Relaxed structures: P-6m2 NbN(10-10) on Pnnm PtO2(110)

5 cells of NbN(10-10) on 2 of PtO2(110), with [1-21-6] along [001]; the film is strained by −1.5% and −3.5% in the plane and +1.4% along its normal. The learned potential PET-MAD placed the film on the substrate, for up to three pairs of terminations. DFT then relaxed up to 6 Å on each side of the interface, with the rest of the substrate held and the rest of the film rigid, and the same atoms of each slab alone.

The interface (25 N, 25 Nb, 56 O and 28 Pt atoms), relaxed in r2SCAN+rVV10:
134
Lattice="6.3087 0 0 0 6.3826 0 0 0 48" pbc="T T F"
O 3.151 3.169 7.008
O 6.306 3.169 7.008
O 1.576 5.237 7.928
O 4.73 5.237 7.928
Pt 3.151 0.066 8.204
Pt 6.306 0.066 8.204
O 1.574 1.287 8.213
O 4.728 1.287 8.213
Pt 1.574 3.268 8.205
Pt 4.728 3.268 8.205
O 3.152 3.429 9.461
O 6.306 3.429 9.461
O 0 6.037 10.199
O 3.154 6.037 10.199
O 1.577 1.908 11.094
O 4.731 1.908 11.094
Pt 3.154 3.126 11.415
Pt 6.308 3.126 11.415
Pt 1.577 6.321 11.416
Pt 4.731 6.321 11.416
O 1.576 4.341 11.723
O 4.73 4.341 11.723
O 0 0.242 12.628
O 3.154 0.242 12.628
O 0 2.8 13.397
O 3.154 2.8 13.397
O 1.577 5.104 14.289
O 4.731 5.104 14.289
Pt 1.577 3.125 14.608
Pt 4.731 3.125 14.608
Pt 0 6.316 14.608
Pt 3.154 6.316 14.608
O 1.577 1.146 14.927
O 4.731 1.146 14.927
O 0 3.45 15.819
O 3.154 3.45 15.819
O 0 6.008 16.588
O 3.154 6.008 16.588
O 1.577 1.929 17.48
O 4.731 1.929 17.48
Pt 0 3.142 17.799
Pt 3.154 3.142 17.799
Pt 1.577 6.333 17.799
Pt 4.731 6.333 17.799
O 1.577 4.354 18.118
O 4.731 4.354 18.118
O 0 0.276 19.01
O 3.154 0.276 19.01
O 0 2.833 19.78
O 3.154 2.833 19.78
O 1.577 5.137 20.672
O 4.731 5.137 20.672
Pt 1.577 3.158 20.991
Pt 4.731 3.158 20.991
Pt 0 6.349 20.991
Pt 3.154 6.349 20.991
O 1.577 1.179 21.309
O 4.731 1.179 21.309
O 0 3.483 22.202
O 3.154 3.483 22.202
O 0 6.041 22.971
O 3.154 6.041 22.971
O 1.574 1.9 23.867
O 4.728 1.9 23.876
Pt 3.145 3.124 24.146
Pt 0 3.112 24.154
Pt 1.577 6.306 24.209
Pt 4.731 6.305 24.21
O 1.573 4.327 24.479
O 4.728 4.324 24.478
O 6.308 0.125 25.449
O 3.159 0.199 25.45
O 0.014 2.697 26.081
O 3.121 2.824 26.074
O 1.521 5.093 27.112
O 4.765 5.098 27.065
Pt 4.726 3.105 27.228
Pt 1.567 3.102 27.278
Pt 3.133 6.224 27.472
Pt 6.304 6.351 27.516
O 4.681 1.133 27.663
O 1.637 1.156 27.793
O 6.239 3.095 28.438
O 3.192 3.527 28.38
N 2.787 5.782 29.71
N 0.156 0.503 29.771
N 3.966 1.851 30.063
N 1.488 3.15 30.125
N 5.267 4.478 30.085
Nb 2.103 1.252 30.547
Nb 5.889 2.531 30.494
Nb 3.374 3.775 30.477
Nb 0.836 5.053 30.575
Nb 4.617 6.349 30.622
N 3.359 0.592 32.343
N 0.829 1.858 32.326
N 4.624 3.15 32.341
N 2.103 4.449 32.331
N 5.887 5.714 32.353
Nb 5.25 1.246 33.209
Nb 2.728 2.516 33.197
Nb 0.208 3.786 33.197
Nb 3.994 5.059 33.21
Nb 1.469 6.345 33.197
N 0.207 0.601 34.928
N 3.992 1.877 34.928
N 1.469 3.153 34.928
N 5.254 4.43 34.928
N 2.731 5.707 34.928
Nb 2.098 1.238 35.805
Nb 5.883 2.514 35.805
Nb 3.36 3.791 35.805
Nb 0.837 5.067 35.805
Nb 4.622 6.344 35.805
N 3.359 0.598 37.521
N 0.835 1.875 37.521
N 4.62 3.151 37.521
N 2.097 4.428 37.521
N 5.882 5.704 37.521
Nb 5.251 1.237 38.402
Nb 2.728 2.513 38.402
Nb 0.204 3.79 38.402
Nb 3.99 5.066 38.402
Nb 1.466 6.343 38.402
N 0.204 0.599 40.087
N 3.989 1.875 40.087
N 1.465 3.152 40.087
N 5.25 4.428 40.087
N 2.727 5.705 40.087
Nb 2.097 1.238 40.991
Nb 5.882 2.515 40.991
Nb 3.358 3.791 40.991
Nb 0.835 5.068 40.991
Nb 4.62 6.344 40.991

The strained slab of P-6m2 NbN(10-10) alone (25 N and 25 Nb atoms), relaxed in r2SCAN+rVV10:
50
Lattice="6.3087 0 0 0 6.3826 0 0 0 25.6" pbc="T T F"
N 0.207 0.578 7.275
N 3.992 1.855 7.276
N 1.469 3.132 7.276
N 5.254 4.408 7.276
N 2.73 5.684 7.276
Nb 2.099 1.219 7.911
Nb 5.884 2.495 7.911
Nb 3.361 3.772 7.911
Nb 0.837 5.048 7.911
Nb 4.622 6.325 7.911
N 3.365 0.58 9.676
N 0.841 1.857 9.676
N 4.626 3.133 9.676
N 2.103 4.409 9.676
N 5.888 5.686 9.676
Nb 5.258 1.217 10.544
Nb 2.734 2.493 10.544
Nb 0.211 3.77 10.544
Nb 3.996 5.046 10.544
Nb 1.472 6.323 10.543
N 0.212 0.583 12.262
N 3.997 1.859 12.262
N 1.474 3.136 12.262
N 5.259 4.412 12.262
N 2.735 5.689 12.262
Nb 2.103 1.22 13.138
Nb 5.888 2.496 13.138
Nb 3.365 3.773 13.138
Nb 0.841 5.049 13.138
Nb 4.626 6.326 13.138
N 3.363 0.581 14.855
N 0.84 1.857 14.855
N 4.625 3.134 14.855
N 2.101 4.41 14.855
N 5.886 5.687 14.855
Nb 5.256 1.219 15.735
Nb 2.733 2.495 15.735
Nb 0.209 3.772 15.735
Nb 3.994 5.048 15.735
Nb 1.471 6.325 15.735
N 0.208 0.581 17.421
N 3.993 1.857 17.421
N 1.47 3.134 17.421
N 5.255 4.41 17.421
N 2.732 5.687 17.421
Nb 2.101 1.22 18.325
Nb 5.886 2.497 18.325
Nb 3.363 3.773 18.325
Nb 0.84 5.05 18.325
Nb 4.625 6.326 18.325
